Relaxed structures from a DFT study of Os on C's site in C (Fd-3m)

They can include metastable forms and reference structures, such as a clean host or a free molecule. Learned potentials proposed many of the starting structures, and made any amorphous part.

A periodic cell (C255Os, charge +1, net moment 1 μB), relaxed in r2SCAN:
256
Lattice="-7.1195 7.1195 7.1195 7.1195 -7.1195 7.1195 7.1195 7.1195 -7.1195" pbc="T T T"
C 6.226 6.229 -6.225
C 7.113 5.344 -5.339
C 5.338 7.12 -5.336
C 9.746 4.488 -4.456
C 6.226 4.451 -4.449
C 4.45 6.231 -4.448
C 3.565 3.561 -3.559
C 7.113 3.561 -3.56
C 10.62 3.611 -3.574
C 5.339 5.341 -3.56
C 8.878 5.359 -3.562
C 3.564 7.125 -3.558
C 2.681 2.673 -2.666
C 9.763 2.67 -2.669
C 4.452 4.451 -2.67
C 8.001 4.453 -2.672
C 2.681 6.241 -2.669
C 6.228 6.231 -2.671
C 4.451 8.012 -2.671
C 3.565 1.781 -1.778
C 7.113 1.779 -1.778
C 1.802 3.569 -1.77
C 5.34 3.557 -1.783
C 8.889 3.561 -1.778
C 3.565 5.344 -1.78
C 7.117 5.338 -1.784
C 1.782 7.125 -1.781
C 5.34 7.12 -1.783
C 3.558 8.9 -1.783
C 10.62 1.765 -1.728
C 2.677 0.892 -0.886
C 6.226 0.89 -0.889
C 9.746 0.883 -0.851
C 0.932 2.677 -0.851
C 4.452 2.67 -0.889
C 8.001 2.667 -0.886
C 11.567 2.666 -0.874
C 6.229 4.442 -0.898
C 9.789 4.447 -0.892
C 2.681 4.456 -0.884
C 0.895 6.239 -0.885
C 4.452 6.229 -0.894
C 2.666 8.013 -0.895
C 0.001 0 0.005
C 3.561 0.004 -0.001
C 7.113 0 0.004
C 10.668 -0.008 0.017
C 1.8 1.783 0.02
C 5.339 1.78 0.001
C 8.878 1.777 0.02
C 0.01 3.567 0.017
C 3.565 3.56 0.004
C 7.117 3.555 -0.001
C 10.677 3.559 0.005
C 1.783 5.343 0.004
C 5.341 5.324 -0.015
C -0.002 7.124 0.002
C 3.558 7.12 -0.005
C 1.758 8.902 -0.019
C 3.549 10.687 -0.017
C 2.664 -0.881 0.885
C 6.226 -0.886 0.89
C 9.784 -0.895 0.9
C 0.893 0.893 0.895
C 4.45 0.892 0.891
C 7.997 0.889 0.901
C 11.565 0.887 0.897
C -0.887 2.672 0.897
C 2.681 2.67 0.901
C 6.228 2.668 0.891
C 9.786 2.666 0.896
C 4.452 4.445 0.89
C 8.014 4.44 0.885
C 0.895 4.454 0.9
C -0.89 6.237 0.898
C 2.67 6.232 0.892
C 6.237 6.196 0.857
C 0.881 8.012 0.887
C 4.447 8.013 0.874
C 2.626 9.796 0.852
C 0.877 11.575 0.884
C 5.349 7.077 1.737
C 3.501 8.914 1.729
C 3.549 -1.763 1.773
C 7.121 -1.775 1.78
C 10.68 -1.782 1.784
C 1.776 0.005 1.781
C 5.338 0.003 1.78
C 8.896 0.001 1.785
C 0 1.781 1.783
C 3.564 1.781 1.785
C 7.114 1.779 1.785
C 10.678 1.779 1.783
C -1.779 3.559 1.783
C 1.782 3.559 1.785
C 5.34 3.557 1.78
C 8.902 3.555 1.781
C -0.002 5.341 1.784
C 3.558 5.334 1.78
C 7.129 5.323 1.773
C -1.779 7.122 1.783
C 1.769 7.118 1.779
C -0.006 8.9 1.779
C -1.781 10.676 1.783
C 1.757 10.689 1.77
C 4.272 9.951 2.508
C 6.231 -2.654 2.674
C 9.797 -2.666 2.673
C 0.878 -0.879 2.67
C 4.446 -0.883 2.668
C 8.012 -0.885 2.673
C -0.892 0.892 2.671
C 2.669 0.892 2.671
C 6.227 0.891 2.672
C 9.789 0.891 2.672
C -2.668 2.667 2.671
C 0.889 2.669 2.672
C 4.451 2.668 2.672
C 8.009 2.667 2.671
C -0.891 4.448 2.672
C 2.666 4.444 2.673
C 6.232 4.443 2.668
C -2.667 6.228 2.67
C 0.881 6.226 2.673
C 4.447 6.214 2.674
C -0.893 8.01 2.671
C 2.644 8.009 2.67
C -2.668 9.788 2.671
C 0.878 9.793 2.667
C 7.178 -3.509 3.575
C 5.339 -1.771 3.56
C 8.92 -1.761 3.563
C -0.006 0.005 3.559
C 3.558 0.003 3.559
C 7.12 0.003 3.561
C -1.78 1.78 3.56
C 1.779 1.78 3.56
C 5.339 1.78 3.56
C 8.899 1.78 3.56
C -3.555 3.554 3.559
C -0.006 3.554 3.561
C 3.558 3.556 3.561
C 7.12 3.556 3.559
C -1.78 5.338 3.56
C 1.758 5.32 3.563
C 5.339 5.33 3.56
C -3.554 7.118 3.559
C -0.006 7.118 3.561
C 3.501 7.068 3.575
C -1.78 8.899 3.56
C 1.763 8.899 3.56
C 4.447 -2.654 4.446
C 2.666 -0.885 4.446
C 0.889 0.891 4.448
C 4.451 0.891 4.448
C 8.009 0.892 4.449
C -0.892 2.667 4.449
C 2.669 2.667 4.449
C 6.227 2.668 4.448
C 9.789 2.669 4.448
C -2.669 4.448 4.448
C 8.012 4.444 4.446
C -4.442 6.226 4.447
C -0.894 6.228 4.45
C 6.231 6.214 4.446
C -2.668 8.01 4.449
C -0.893 9.788 4.449
C 8.052 -2.631 4.457
C 6.232 -0.883 4.452
C 0.878 4.438 4.45
C 4.446 4.443 4.452
C 2.626 6.191 4.457
C 0.878 8.006 4.453
C 6.406 -4.288 4.612
C 4.272 7.847 4.612
C 3.558 -1.775 5.34
C 7.129 -1.763 5.347
C 1.782 0.001 5.335
C 5.34 0.003 5.34
C 0 1.779 5.337
C 3.564 1.779 5.335
C 7.114 1.781 5.335
C -1.781 3.559 5.337
C 1.776 3.555 5.339
C 5.338 3.557 5.34
C 8.896 3.559 5.335
C -3.558 5.341 5.336
C -0.007 5.335 5.34
C 3.549 5.323 5.347
C 7.121 5.334 5.34
C -5.33 7.118 5.341
C -1.781 7.122 5.337
C 1.757 7.11 5.35
C 7.177 -5.325 5.391
C 5.349 -3.517 5.383
C 5.33 7.077 5.383
C 6.231 -6.226 6.246
C 0.895 -0.895 6.22
C 4.452 -0.886 6.23
C -0.887 0.887 6.223
C 2.681 0.889 6.219
C 6.228 0.892 6.229
C -2.674 2.672 6.223
C 0.893 2.666 6.224
C 4.45 2.668 6.229
C 7.997 2.67 6.219
C 2.664 4.44 6.235
C 6.226 4.445 6.23
C -4.455 4.454 6.22
C -0.894 4.45 6.226
C -2.67 6.237 6.222
C 0.877 6.223 6.236
C 6.237 -2.637 6.263
C 4.441 6.196 6.263
C 5.339 -5.34 7.129
C 1.783 -1.784 7.116
C 5.341 -1.765 7.135
C 0.01 -0.008 7.103
C 3.565 0 7.116
C -1.78 1.78 7.111
C 1.8 1.777 7.1
C 5.339 1.78 7.119
C 0.001 3.559 7.115
C 3.561 3.555 7.121
C 7.113 3.56 7.116
C -5.344 5.343 7.116
C 1.775 5.336 7.123
C 5.337 5.324 7.135
C -1.783 5.355 7.105
C 4.452 -2.669 8.014
C 2.681 -0.896 8.004
C 0.932 0.883 7.971
C 4.452 0.89 8.009
C -0.889 2.666 7.994
C 2.677 2.667 8.006
C 6.226 2.67 8.009
C 0.889 4.447 8.012
C 4.449 4.442 8.018
C -2.679 4.483 7.977
C 0.058 1.765 8.848
C 3.565 -1.784 8.9
C 1.802 -0.01 8.89
C 3.565 1.779 8.898
C -1.79 3.602 8.857
C 1.789 3.561 8.898
C -0.713 0.728 9.628
C 2.681 -2.681 9.789
C 0.932 -0.929 9.783
C 2.681 0.887 9.786
C 0.915 2.67 9.789
C 1.8 -1.799 10.677
C 0.058 -0.051 10.665
Os -1.78 1.78 10.679
C 1.796 1.78 10.679
C 0.915 0.889 11.57
C 0.889 -0.888 13.347

A periodic cell (C255Os), relaxed in r2SCAN:
256
Lattice="-7.1195 7.1195 7.1195 7.1195 -7.1195 7.1195 7.1195 7.1195 -7.1195" pbc="T T T"
C 6.225 6.227 -6.224
C 7.113 5.343 -5.339
C 5.337 7.119 -5.336
C 6.226 4.449 -4.449
C 4.449 6.23 -4.447
C 3.562 3.56 -3.558
C 7.115 3.56 -3.561
C 5.338 5.34 -3.559
C 3.564 7.124 -3.558
C 2.676 2.672 -2.667
C 4.451 4.449 -2.67
C 8.003 4.452 -2.673
C 2.68 6.24 -2.669
C 6.228 6.23 -2.672
C 4.451 8.011 -2.671
C 3.562 1.781 -1.779
C 7.115 1.779 -1.779
C 1.797 3.569 -1.77
C 5.34 3.555 -1.784
C 8.893 3.559 -1.78
C 3.564 5.343 -1.78
C 7.118 5.336 -1.785
C 1.782 7.125 -1.78
C 5.34 7.119 -1.783
C 3.558 8.9 -1.783
C 10.627 1.76 -1.729
C 2.674 0.893 -0.887
C 6.226 0.89 -0.89
C 9.749 0.885 -0.851
C 0.928 2.674 -0.851
C 4.451 2.669 -0.89
C 8.003 2.667 -0.887
C 6.228 4.439 -0.901
C 2.679 4.455 -0.884
C 0.894 6.24 -0.884
C 4.452 6.227 -0.895
C 2.666 8.012 -0.895
C -0.002 0 0.005
C 3.559 0.006 -0.003
C 7.113 0 0.004
C 10.668 -0.01 0.019
C 1.798 1.784 0.02
C 5.338 1.78 0
C 8.879 1.775 0.02
C 0.008 3.569 0.019
C 3.564 3.559 0.004
C 7.118 3.554 -0.003
C 1.783 5.344 0.005
C 5.343 5.32 -0.019
C -0.002 7.125 0.004
C 3.559 7.12 -0.004
C 1.759 8.904 -0.019
C 2.663 -0.88 0.885
C 6.225 -0.885 0.888
C 9.783 -0.895 0.901
C 0.891 0.893 0.896
C 4.449 0.892 0.891
C 7.997 0.89 0.901
C 11.565 0.887 0.897
C -0.888 2.672 0.897
C 2.68 2.67 0.901
C 6.228 2.667 0.891
C 9.786 2.667 0.896
C 4.452 4.444 0.888
C 8.014 4.439 0.885
C 0.894 4.455 0.901
C -0.891 6.24 0.901
C 2.671 6.232 0.893
C 6.233 6.191 0.851
C 0.884 8.012 0.888
C 4.45 8.011 0.876
C 2.63 9.794 0.851
C 0.879 11.574 0.885
C 5.358 7.069 1.73
C 3.508 8.919 1.73
C 3.549 -1.762 1.771
C 7.118 -1.775 1.781
C 10.679 -1.783 1.786
C 1.775 0.006 1.781
C 5.337 0.003 1.78
C 8.895 0 1.786
C -0.001 1.781 1.784
C 3.564 1.781 1.785
C 7.113 1.778 1.785
C 10.678 1.779 1.784
C -1.78 3.56 1.784
C 1.782 3.559 1.786
C 5.34 3.556 1.78
C 8.902 3.554 1.781
C -0.002 5.343 1.786
C 3.559 5.335 1.781
C 7.128 5.321 1.771
C -1.78 7.124 1.785
C 1.774 7.12 1.781
C -0.004 8.9 1.78
C -1.782 10.674 1.785
C 1.76 10.689 1.771
C 6.227 -2.655 2.672
C 9.793 -2.668 2.673
C 2.63 -2.631 2.665
C 0.878 -0.879 2.67
C 4.446 -0.883 2.667
C 8.011 -0.885 2.673
C -0.893 0.892 2.672
C 2.669 0.892 2.671
C 6.226 0.891 2.672
C 9.788 0.891 2.672
C -2.669 2.668 2.672
C 0.889 2.669 2.672
C 4.451 2.668 2.672
C 8.008 2.667 2.671
C -0.892 4.449 2.672
C 2.666 4.444 2.673
C 6.231 4.443 2.667
C -2.669 6.23 2.671
C 0.884 6.227 2.673
C 4.45 6.215 2.672
C -0.893 8.011 2.672
C 2.654 8.011 2.672
C -2.669 9.787 2.672
C 0.882 9.792 2.667
C 3.508 -3.509 3.54
C 7.169 -3.509 3.58
C 1.759 -1.76 3.556
C 5.338 -1.772 3.56
C 8.918 -1.76 3.564
C -0.006 0.005 3.559
C 3.558 0.003 3.559
C 7.119 0.003 3.561
C -1.781 1.78 3.56
C 1.779 1.78 3.56
C 5.338 1.78 3.56
C 8.898 1.78 3.56
C -3.556 3.555 3.559
C -0.006 3.555 3.562
C 3.558 3.556 3.561
C 7.119 3.556 3.559
C -1.781 5.34 3.56
C 1.759 5.32 3.564
C 5.338 5.331 3.56
C -3.558 7.119 3.559
C -0.004 7.119 3.561
C 3.508 7.069 3.58
C -1.781 8.899 3.56
C 1.77 8.899 3.56
C 4.45 -2.655 4.449
C 2.666 -0.885 4.447
C 0.889 0.89 4.448
C 4.451 0.891 4.448
C 8.008 0.892 4.449
C -0.893 2.668 4.449
C 2.669 2.667 4.449
C 6.226 2.668 4.448
C 9.788 2.669 4.448
C -2.67 4.449 4.448
C 8.011 4.444 4.447
C -4.446 6.227 4.447
C -0.893 6.23 4.449
C 6.227 6.215 4.449
C -2.669 8.011 4.448
C -0.893 9.787 4.448
C 2.654 9.788 4.449
C 8.047 -2.631 4.455
C 6.231 -0.883 4.453
C 0.878 4.439 4.45
C 4.446 4.443 4.453
C 2.63 6.191 4.455
C 0.882 8.007 4.453
C 6.391 -4.287 4.613
C 4.286 7.847 4.613
C 3.559 -1.775 5.339
C 7.128 -1.762 5.35
C 1.782 0 5.334
C 5.34 0.003 5.34
C -0.001 1.779 5.337
C 3.564 1.778 5.335
C 7.113 1.781 5.335
C -1.782 3.56 5.337
C 1.775 3.554 5.34
C 5.337 3.556 5.34
C 8.895 3.559 5.334
C -3.56 5.343 5.334
C -0.007 5.336 5.34
C 3.549 5.321 5.35
C 7.118 5.335 5.339
C -5.336 7.12 5.339
C -1.782 7.124 5.335
C 1.76 7.11 5.35
C 7.169 -5.32 5.391
C 5.358 -3.509 5.391
C 5.319 7.069 5.391
C 6.227 -6.228 6.244
C 4.45 -4.451 6.244
C 2.671 -2.672 6.227
C 0.894 -0.895 6.22
C 4.452 -0.885 6.232
C -0.888 0.887 6.223
C 2.68 0.89 6.219
C 6.228 0.892 6.23
C -2.674 2.672 6.223
C 0.891 2.667 6.225
C 4.449 2.667 6.23
C 7.997 2.67 6.219
C 2.663 4.439 6.235
C 6.225 4.444 6.232
C -4.456 4.455 6.22
C -0.894 4.452 6.225
C -2.671 6.24 6.219
C 0.879 6.224 6.235
C 6.233 -2.631 6.269
C 4.444 6.191 6.269
C 5.338 -5.34 7.128
C 3.559 -3.56 7.125
C 1.783 -1.784 7.116
C 5.343 -1.76 7.14
C 0.008 -0.01 7.101
C 3.564 0 7.116
C -1.781 1.78 7.112
C 1.798 1.775 7.1
C 5.338 1.78 7.12
C -3.57 3.569 7.101
C -0.002 3.559 7.115
C 3.559 3.554 7.123
C 7.113 3.559 7.116
C -5.345 5.344 7.116
C 1.774 5.335 7.124
C 5.334 5.32 7.14
C -1.785 5.359 7.1
C 4.452 -2.668 8.015
C 2.679 -0.895 8.005
C 0.928 0.885 7.971
C 4.451 0.891 8.01
C -0.893 2.668 7.995
C 2.674 2.667 8.007
C 6.226 2.669 8.01
C 0.886 4.447 8.012
C 4.449 4.439 8.021
C -2.676 4.488 7.971
C 0.05 1.76 8.849
C -1.801 3.61 8.849
C 3.564 -1.783 8.9
C 1.797 -0.01 8.89
C 3.562 1.779 8.899
C 1.783 3.559 8.9
C -0.728 0.727 9.627
C -2.834 2.832 9.627
C 2.68 -2.681 9.79
C 0.928 -0.929 9.785
C 2.676 0.887 9.787
C 0.903 2.668 9.791
C 1.798 -1.8 10.675
C 0.05 -0.051 10.66
Os -1.781 1.78 10.68
C 1.787 1.78 10.68
C 0.903 0.891 11.568
C 0.886 -0.888 13.347

A periodic cell (C255Os, charge -1, net moment 1 μB), relaxed in r2SCAN:
256
Lattice="-7.1195 7.1195 7.1195 7.1195 -7.1195 7.1195 7.1195 7.1195 -7.1195" pbc="T T T"
C 6.225 6.227 -6.224
C 7.111 5.344 -5.339
C 5.337 7.119 -5.336
C 6.226 4.449 -4.448
C 4.449 6.229 -4.447
C 3.561 3.559 -3.558
C 7.115 3.56 -3.56
C 5.338 5.339 -3.559
C 3.564 7.124 -3.558
C 2.674 2.671 -2.666
C 9.777 2.671 -2.671
C 4.45 4.449 -2.67
C 8.002 4.453 -2.672
C 2.679 6.239 -2.67
C 6.227 6.23 -2.671
C 4.45 8.011 -2.671
C 3.561 1.782 -1.779
C 7.116 1.779 -1.779
C 1.796 3.567 -1.769
C 5.34 3.555 -1.784
C 8.894 3.558 -1.78
C 3.564 5.342 -1.78
C 7.117 5.336 -1.784
C 1.782 7.124 -1.78
C 5.339 7.119 -1.781
C 3.558 8.9 -1.783
C 10.636 1.755 -1.731
C 2.674 0.894 -0.887
C 6.227 0.892 -0.89
C 9.754 0.886 -0.853
C 0.928 2.671 -0.85
C 4.451 2.669 -0.889
C 8.003 2.667 -0.886
C 6.228 4.439 -0.899
C 2.678 4.453 -0.884
C 0.893 6.238 -0.885
C 4.451 6.226 -0.894
C 2.665 8.012 -0.896
C -0.003 0.002 0.005
C 3.559 0.008 -0.004
C 7.114 0.001 0.004
C 10.671 -0.011 0.018
C 1.799 1.785 0.021
C 5.339 1.78 0.001
C 8.881 1.775 0.019
C 0.009 3.567 0.018
C 3.565 3.559 0.005
C 7.118 3.554 -0.002
C 1.783 5.343 0.005
C 5.343 5.321 -0.017
C -0.002 7.124 0.004
C 3.56 7.12 -0.004
C 1.751 8.904 -0.028
C 2.619 9.792 0.841
C 2.663 -0.878 0.885
C 6.226 -0.884 0.887
C 9.784 -0.895 0.9
C 0.891 0.894 0.895
C 4.45 0.893 0.891
C 7.999 0.891 0.901
C 11.566 0.887 0.896
C -0.888 2.671 0.896
C 2.681 2.669 0.902
C 6.228 2.668 0.891
C 9.787 2.666 0.895
C 4.452 4.445 0.889
C 8.013 4.44 0.887
C 0.894 4.453 0.9
C -0.892 6.239 0.901
C 2.671 6.231 0.893
C 6.232 6.193 0.856
C 0.882 8.012 0.887
C 4.448 8.011 0.879
C 0.876 11.575 0.885
C 5.364 7.071 1.739
C 3.496 8.918 1.718
C 3.547 -1.758 1.769
C 7.118 -1.776 1.782
C 10.678 -1.784 1.786
C 1.774 0.008 1.781
C 5.338 0.003 1.78
C 8.896 0 1.786
C -0.001 1.782 1.783
C 3.564 1.782 1.786
C 7.114 1.778 1.785
C 10.678 1.778 1.783
C -1.779 3.559 1.783
C 1.783 3.559 1.786
C 5.34 3.557 1.781
C 8.902 3.554 1.781
C -0.002 5.342 1.786
C 3.561 5.336 1.783
C 7.129 5.322 1.773
C -1.78 7.124 1.785
C 1.774 7.12 1.782
C -0.004 8.9 1.78
C -1.783 10.673 1.786
C 1.757 10.69 1.769
C 6.227 -2.659 2.67
C 9.793 -2.668 2.674
C 2.619 -2.62 2.668
C 0.873 -0.874 2.672
C 4.446 -0.882 2.668
C 8.011 -0.885 2.673
C -0.894 0.893 2.672
C 2.669 0.893 2.671
C 6.227 0.891 2.672
C 9.789 0.89 2.672
C -2.669 2.667 2.671
C 0.889 2.669 2.673
C 4.451 2.669 2.673
C 8.008 2.667 2.671
C -0.892 4.449 2.672
C 2.667 4.445 2.674
C 6.231 4.444 2.669
C -2.669 6.229 2.671
C 0.884 6.226 2.673
C 4.452 6.216 2.673
C -0.892 8.011 2.672
C 2.658 8.011 2.67
C -2.67 9.787 2.673
C 0.881 9.792 2.668
C 3.496 -3.497 3.541
C 7.167 -3.518 3.585
C 1.751 -1.752 3.556
C 5.338 -1.775 3.56
C 8.917 -1.762 3.565
C -0.009 0.008 3.559
C 3.558 0.003 3.559
C 7.119 0.002 3.561
C -1.781 1.78 3.56
C 1.779 1.78 3.561
C 5.338 1.78 3.56
C 8.898 1.779 3.56
C -3.555 3.554 3.558
C -0.006 3.555 3.562
C 3.559 3.557 3.562
C 7.118 3.557 3.558
C -1.78 5.339 3.56
C 1.761 5.321 3.565
C 5.34 5.333 3.562
C -3.558 7.119 3.558
C -0.003 7.119 3.561
C 3.517 7.071 3.585
C -1.781 8.9 3.56
C 1.774 8.9 3.56
C 4.448 -2.659 4.449
C 2.665 -0.884 4.448
C 0.888 0.892 4.449
C 4.45 0.891 4.448
C 8.007 0.891 4.449
C -0.893 2.668 4.449
C 2.67 2.668 4.45
C 6.225 2.668 4.447
C 9.788 2.669 4.448
C -2.67 4.449 4.448
C 0.879 4.439 4.449
C 8.01 4.445 4.446
C -4.446 6.227 4.446
C -0.892 6.23 4.449
C 6.228 6.219 4.45
C -2.669 8.013 4.447
C -0.892 9.788 4.448
C 8.044 -2.635 4.454
C 6.23 -0.886 4.452
C 4.447 4.444 4.453
C 2.634 6.193 4.454
C 0.885 8.007 4.452
C 6.383 -4.319 4.605
C 4.318 7.854 4.605
C 3.56 -1.776 5.34
C 7.127 -1.765 5.349
C 1.782 0.001 5.336
C 5.339 0.002 5.34
C -0.001 1.779 5.338
C 3.564 1.778 5.336
C 7.111 1.781 5.332
C -1.782 3.56 5.337
C 1.776 3.554 5.34
C 5.337 3.557 5.34
C 8.894 3.56 5.332
C -3.561 5.344 5.332
C -0.006 5.336 5.339
C 7.117 5.335 5.338
C -5.337 7.121 5.338
C -1.782 7.127 5.332
C 1.763 7.11 5.349
C 7.163 -5.322 5.384
C 5.364 -3.518 5.389
C 3.551 5.322 5.351
C 5.32 7.075 5.384
C 6.228 -6.229 6.241
C 4.452 -4.453 6.243
C 2.671 -2.673 6.228
C 0.893 -0.895 6.222
C 4.451 -0.885 6.233
C -0.889 0.888 6.226
C 2.679 0.891 6.221
C 6.227 0.891 6.229
C -2.674 2.672 6.222
C 0.892 2.667 6.225
C 4.449 2.667 6.23
C 7.993 2.669 6.214
C 2.665 4.44 6.235
C 6.225 4.445 6.232
C -4.457 4.455 6.218
C -0.894 4.453 6.224
C -2.67 6.245 6.214
C 0.88 6.225 6.235
C 6.232 -2.635 6.266
C 4.447 6.19 6.269
C 5.34 -5.341 7.127
C 3.561 -3.562 7.124
C 1.783 -1.784 7.117
C 5.343 -1.762 7.139
C 0.008 -0.009 7.105
C 3.564 0 7.117
C -1.782 1.78 7.115
C 1.797 1.775 7.102
C 5.338 1.779 7.12
C -3.572 3.571 7.098
C -0.002 3.558 7.116
C 3.559 3.554 7.124
C 7.111 3.56 7.115
C -5.346 5.345 7.115
C 1.775 5.335 7.125
C 5.333 5.319 7.14
C -1.785 5.368 7.092
C 4.452 -2.668 8.015
C 2.678 -0.895 8.006
C 0.925 0.886 7.975
C 4.45 0.89 8.011
C -0.893 2.671 7.999
C 2.673 2.666 8.008
C 6.226 2.669 8.01
C 0.887 4.447 8.013
C 4.449 4.438 8.022
C -2.674 4.499 7.96
C -1.8 3.622 8.838
C 3.565 -1.784 8.9
C 1.796 -0.011 8.892
C 0.047 1.755 8.858
C 3.561 1.778 8.9
C 1.783 3.558 8.902
C -2.906 2.904 9.555
C -0.736 0.735 9.659
C 2.681 -2.682 9.79
C 0.928 -0.929 9.789
C 2.674 0.887 9.788
C 0.902 2.667 9.793
Os -1.851 1.849 10.61
C 1.799 -1.8 10.674
C 0.043 -0.044 10.662
C 1.785 1.778 10.681
C 0.899 0.89 11.569
C 0.886 -0.887 13.347
